Relaxed structures: Pnma TiB(210) on Fm-3m HfN(100)

1 cell of TiB(210) on 4 of HfN(100), with [001] along [001]; the film is strained by +4.7% and −0.9% in the plane and −0.3% along its normal. The learned potential PET-MAD placed the film on the substrate, for up to three pairs of terminations. DFT then relaxed up to 6 Å on each side of the interface, with the rest of the substrate held and the rest of the film rigid, and the same atoms of each slab alone.

The interface (24 B, 24 Hf, 24 N and 24 Ti atoms), relaxed in r2SCAN+rVV10:
96
Lattice="3.192 3.192 0 -6.3839 6.3839 0 0 0 38.4" pbc="T T F"
N -3.185 3.192 6.853
N 0.007 3.192 6.853
N -6.377 6.384 6.853
N -3.185 6.384 6.853
Hf -1.591 1.596 7.054
Hf -4.783 4.788 7.054
Hf -1.591 4.788 7.054
Hf -4.783 7.98 7.054
N -1.592 1.595 9.192
Hf -3.19 3.191 9.214
Hf 0.002 3.191 9.214
N -4.784 4.787 9.192
N -1.592 4.787 9.192
Hf -6.382 6.383 9.214
Hf -3.19 6.383 9.214
N -4.784 7.979 9.192
N 0 0 11.465
Hf -1.596 1.596 11.465
Hf 1.596 1.596 11.465
N -3.192 3.192 11.465
N 0 3.192 11.465
Hf -4.788 4.788 11.465
Hf -1.596 4.788 11.465
N -3.192 6.384 11.465
Hf 0.004 0.005 13.716
N -1.597 1.6 13.697
N 1.596 1.599 13.705
Hf 0 3.2 13.712
N -1.599 4.788 13.705
Hf -3.2 6.384 13.712
Hf -0.005 6.379 13.715
N -1.6 7.981 13.697
N 0.02 0.026 16.046
Hf -1.584 1.609 15.974
Hf 1.614 1.626 15.993
N 0.012 3.218 16.003
Hf -1.626 4.769 15.992
N -3.217 6.373 16.003
N -0.026 6.363 16.046
Hf -1.609 7.968 15.974
N -1.521 1.657 18.159
N 1.664 1.73 18.191
N -1.729 4.72 18.191
N -1.657 7.905 18.159
Hf 0.004 3.22 18.292
Hf -3.22 6.381 18.292
Hf -0.083 6.252 18.462
Hf -6.252 6.468 18.461
Ti 1.751 2.064 20.412
Ti -2.063 4.634 20.412
B 0.088 3.917 20.474
B -3.916 6.296 20.474
Ti -1.088 1.826 20.727
Ti -1.825 7.473 20.727
B -0.147 5.706 20.974
B -5.705 6.532 20.975
B 0.707 1.427 22.338
B -1.426 5.678 22.338
Ti 0.196 3.819 22.595
Ti -3.818 6.189 22.595
Ti -2.64 3.492 23.004
Ti -3.491 9.024 23.004
B -0.867 1.791 23.155
B -1.79 7.251 23.154
B -0.824 3.049 24.507
B -3.047 7.207 24.507
Ti 0.978 1.385 24.679
Ti -1.384 5.407 24.68
Ti 1.333 4.23 25.138
Ti -4.229 5.052 25.138
B -2.435 3.385 25.321
B -3.384 8.817 25.321
B 1.74 2.407 26.651
B -2.404 4.645 26.652
Ti -0.613 2.987 26.832
Ti -2.975 6.989 26.832
Ti -0.254 5.822 27.277
Ti -5.821 6.64 27.277
B 1.411 4.015 27.457
B -4.013 4.974 27.456
B 0.168 3.98 28.786
B -3.978 6.218 28.785
Ti 1.833 2.186 28.985
Ti -2.185 4.553 28.985
Ti -1.022 1.834 29.394
Ti -1.833 7.406 29.392
B -0.16 5.594 29.614
B -5.591 6.547 29.614
B 0.78 1.409 30.97
B -1.405 5.606 30.968
Ti 0.262 3.734 31.078
Ti -3.729 6.123 31.076
B -0.863 1.728 31.628
Ti -2.613 3.387 31.556
B -1.724 7.249 31.625
Ti -3.384 9 31.556

The strained slab of Pnma TiB(210) alone (24 B and 24 Ti atoms), relaxed in r2SCAN+rVV10:
48
Lattice="3.192 3.192 0 -6.3839 6.3839 0 0 0 25.6" pbc="T T F"
B 0.088 3.976 7.151
B -3.974 6.298 7.151
Ti 1.768 2.232 7.267
Ti -2.23 4.619 7.267
Ti -1.119 1.92 7.667
Ti -1.917 7.505 7.667
B -0.226 5.612 7.826
B -5.609 6.612 7.826
B 0.753 1.481 9.16
B -1.478 5.633 9.159
Ti 0.188 3.81 9.375
Ti -3.807 6.198 9.374
Ti -2.652 3.467 9.791
Ti -3.465 9.038 9.791
B -0.87 1.816 9.977
B -1.813 7.256 9.977
B -0.83 3.063 11.317
B -3.06 7.215 11.317
Ti 0.965 1.41 11.504
Ti -1.407 5.421 11.504
Ti 1.318 4.249 11.961
Ti -4.246 5.068 11.96
B -2.44 3.391 12.134
B -3.388 8.823 12.133
B 1.736 2.413 13.464
B -2.409 4.651 13.465
Ti -0.617 2.993 13.645
Ti -2.979 6.995 13.645
Ti -0.258 5.828 14.09
Ti -5.826 6.646 14.089
B 1.407 4.021 14.269
B -4.018 4.98 14.269
B 0.164 3.985 15.598
B -3.982 6.224 15.598
Ti 1.828 2.191 15.798
Ti -2.189 4.559 15.797
Ti -1.026 1.84 16.206
Ti -1.837 7.412 16.205
B -0.165 5.6 16.427
B -5.595 6.553 16.426
B 0.775 1.414 17.783
B -1.409 5.612 17.781
Ti 0.257 3.739 17.89
Ti -3.733 6.129 17.889
B -0.867 1.734 18.441
Ti -2.618 3.392 18.369
B -1.728 7.255 18.438
Ti -3.389 9.006 18.368
